Relaxed surfaces of Li2NH (Pnma)

Miller indices refer to the conventional cell with roughly a = 7.7 Å, b = 3.6 Å, c = 4.8 Å. A slab's termination, or an adsorbate's site, needn't be the most stable one. Unless it was free, the lattice is the bulk crystal's, which may come from another functional.

A (100) slab (8 H, 16 Li and 8 N atoms), relaxed in r2SCAN:
32
Lattice="3.5705 0 0 0 4.8411 0 0 0 28.1797" pbc="T T F"
H 2.678 3.94 6.704
Li 0.893 2.442 7.462
N 2.678 3.5 7.634
Li 0.893 4.602 7.898
Li 2.678 2.001 8.8
N 0.893 1.108 9.182
Li 2.678 4.65 9.441
H 0.893 1.971 9.742
H 2.678 2.884 10.871
Li 0.893 0.174 11.042
N 2.678 3.782 11.375
Li 0.893 2.835 11.792
Li 2.678 0.407 12.558
N 0.893 1.365 12.967
Li 2.678 2.592 13.304
H 0.893 0.489 13.507
H 2.678 4.352 14.672
Li 0.893 2.249 14.876
N 2.678 3.476 15.213
Li 0.893 4.434 15.622
Li 2.678 2.007 16.387
N 0.893 1.059 16.805
Li 2.678 4.667 17.138
H 0.893 1.957 17.308
H 2.678 2.87 18.438
Li 0.893 0.191 18.739
N 2.678 3.733 18.998
Li 0.893 2.84 19.38
Li 2.678 0.239 20.282
N 0.893 1.341 20.546
Li 2.678 2.399 20.718
H 0.893 0.901 21.476

A (101) slab (12 H, 24 Li and 12 N atoms), relaxed in r2SCAN:
48
Lattice="3.5705 0 0 0 9.048 0 0 0 27.2685" pbc="T T F"
Li 2.678 7.621 7.182
H 0.893 6.52 7.687
N 0.893 7.494 8.027
H 2.678 1.28 8.201
Li 0.893 0.249 8.593
N 2.678 1.101 9.218
Li 2.678 3.229 9.225
Li 2.678 7.897 9.384
Li 0.893 6.245 9.764
N 0.893 4.064 9.969
Li 0.893 1.998 10.139
Li 2.678 4.946 10.596
H 0.893 4.222 10.994
Li 2.678 0.869 11.114
N 2.678 6.754 11.056
H 2.678 7.652 11.559
H 0.893 0.075 11.716
Li 0.893 6.893 12.047
N 0.893 1.018 12.127
H 2.678 3.631 12.307
Li 0.893 2.825 12.659
Li 2.678 5.787 13.113
N 2.678 3.671 13.335
Li 2.678 1.426 13.369
N 0.893 6.69 13.934
Li 0.893 8.935 13.899
Li 0.893 4.574 14.156
Li 2.678 7.536 14.61
H 0.893 6.73 14.961
N 2.678 0.295 15.141
Li 2.678 3.468 15.222
H 2.678 1.238 15.553
H 0.893 2.708 15.709
Li 0.893 0.444 16.154
N 0.893 3.607 16.212
H 2.678 6.139 16.275
Li 0.893 5.415 16.673
Li 2.678 8.363 17.129
N 2.678 6.297 17.3
Li 2.678 4.115 17.504
Li 0.893 2.464 17.884
Li 0.893 7.132 18.044
N 0.893 0.211 18.05
Li 2.678 1.064 18.676
H 0.893 0.033 19.067
N 2.678 2.866 19.241
H 2.678 3.84 19.581
Li 0.893 2.74 20.087

A (301) slab (20 H, 40 Li and 20 N atoms), relaxed in r2SCAN:
80
Lattice="3.5705 0 0 0 16.412 0 0 0 28.3577" pbc="T T F"
H 2.678 2.61 6.935
Li 2.678 15.575 7.543
Li 0.893 1.291 7.614
N 2.678 2.459 7.954
Li 0.893 3.454 8.273
N 0.893 15.961 8.268
H 0.893 14.974 8.567
Li 2.678 0.773 9.142
H 2.678 7.17 9.162
Li 2.678 3.469 9.644
Li 0.893 5.924 9.833
N 2.678 7.064 10.186
N 0.893 4.127 10.346
Li 0.893 16.008 10.352
H 0.893 3.114 10.532
Li 0.893 8.067 10.54
H 2.678 1.774 11.132
N 2.678 0.746 11.182
Li 2.678 5.194 11.199
Li 2.678 13.235 11.432
H 2.678 11.024 11.511
N 0.893 14.32 11.687
Li 2.678 15.395 11.764
Li 0.893 1.368 11.942
Li 2.678 7.887 11.917
Li 0.893 10.382 12.336
Li 0.893 4.105 12.456
N 2.678 11.411 12.468
H 0.893 15.021 12.45
N 0.893 8.524 12.691
H 0.893 7.497 12.771
Li 0.893 12.636 12.831
H 2.678 6.12 13.231
N 2.678 5.093 13.307
Li 2.678 0.995 13.426
Li 2.678 9.477 13.564
N 0.893 2.184 13.658
Li 2.678 3.264 13.81
H 2.678 15.094 13.852
Li 0.893 5.722 14.131
Li 2.678 12.137 14.227
H 0.893 2.765 14.506
Li 0.893 14.596 14.548
N 2.678 15.676 14.7
Li 0.893 8.383 14.793
Li 0.893 0.453 14.932
H 0.893 11.74 15.127
N 0.893 12.766 15.051
Li 2.678 5.223 15.527
H 2.678 10.363 15.586
N 2.678 9.336 15.667
H 2.678 2.839 15.907
N 0.893 6.449 15.89
Li 2.678 13.754 15.901
Li 2.678 7.478 16.022
Li 2.678 0.08 16.416
Li 0.893 9.973 16.441
Li 0.893 2.465 16.593
N 2.678 3.539 16.671
H 0.893 6.836 16.847
Li 0.893 4.624 16.926
N 0.893 0.702 17.176
Li 0.893 12.666 17.159
H 0.893 16.086 17.226
Li 2.678 9.793 17.817
H 2.678 14.746 17.826
Li 2.678 1.852 18.005
N 2.678 13.732 18.011
N 0.893 10.795 18.172
Li 2.678 11.935 18.524
Li 0.893 14.391 18.714
Li 0.893 0.674 19.216
H 0.893 10.69 19.196
H 2.678 2.885 19.79
N 2.678 1.898 20.09
Li 2.678 14.405 20.085
N 0.893 15.401 20.404
Li 2.678 0.156 20.744
Li 0.893 2.285 20.814
H 0.893 15.25 21.423

A (201) slab (16 H, 32 Li and 16 N atoms), relaxed in r2SCAN:
64
Lattice="3.5705 0 0 0 12.3359 0 0 0 27.9418" pbc="T T F"
Li 2.678 11.238 7.145
H 2.678 2.374 7.254
Li 0.893 0.969 7.675
N 0.893 11.461 7.939
H 0.893 10.434 8.021
N 2.678 2.039 8.228
Li 0.893 2.969 8.742
Li 2.678 0.129 9.048
Li 0.893 11.054 9.986
Li 2.678 2.665 10.079
H 2.678 5.905 10.156
Li 2.678 8.096 10.504
Li 0.893 5.086 10.849
H 0.893 2.162 10.886
N 0.893 3.193 10.903
N 0.893 9.121 10.954
N 2.678 12.011 11.034
H 2.678 0.691 11.202
N 2.678 6.099 11.17
Li 2.678 10.161 11.238
Li 0.893 7.231 11.75
H 0.893 9.656 11.842
Li 0.893 0.128 11.905
Li 2.678 4.005 11.942
Li 0.893 2.716 12.972
Li 2.678 6.465 13.033
H 2.678 9.475 13.244
Li 2.678 11.812 13.284
N 0.893 0.595 13.747
H 0.893 5.926 13.822
Li 0.893 8.838 13.813
N 2.678 3.517 13.98
N 0.893 6.945 13.962
Li 2.678 1.624 14.129
H 2.678 4.536 14.12
N 2.678 9.868 14.194
H 0.893 0.987 14.697
Li 0.893 10.986 14.658
Li 0.893 3.997 14.908
Li 2.678 7.746 14.97
Li 0.893 6.457 16
Li 2.678 10.334 16.037
H 2.678 0.806 16.099
Li 2.678 3.231 16.192
Li 0.893 0.301 16.704
H 0.893 9.771 16.74
N 0.893 4.363 16.772
N 0.893 10.787 16.907
N 2.678 1.341 16.987
N 2.678 7.269 17.038
Li 2.678 5.376 17.093
H 2.678 8.3 17.056
Li 0.893 2.366 17.438
H 0.893 4.557 17.786
Li 0.893 7.797 17.863
Li 2.678 11.744 17.955
Li 0.893 10.333 18.894
Li 2.678 7.493 19.2
N 0.893 8.423 19.714
H 2.678 0.028 19.921
N 2.678 11.337 20.003
Li 2.678 9.493 20.267
H 0.893 8.089 20.688
Li 0.893 11.56 20.797
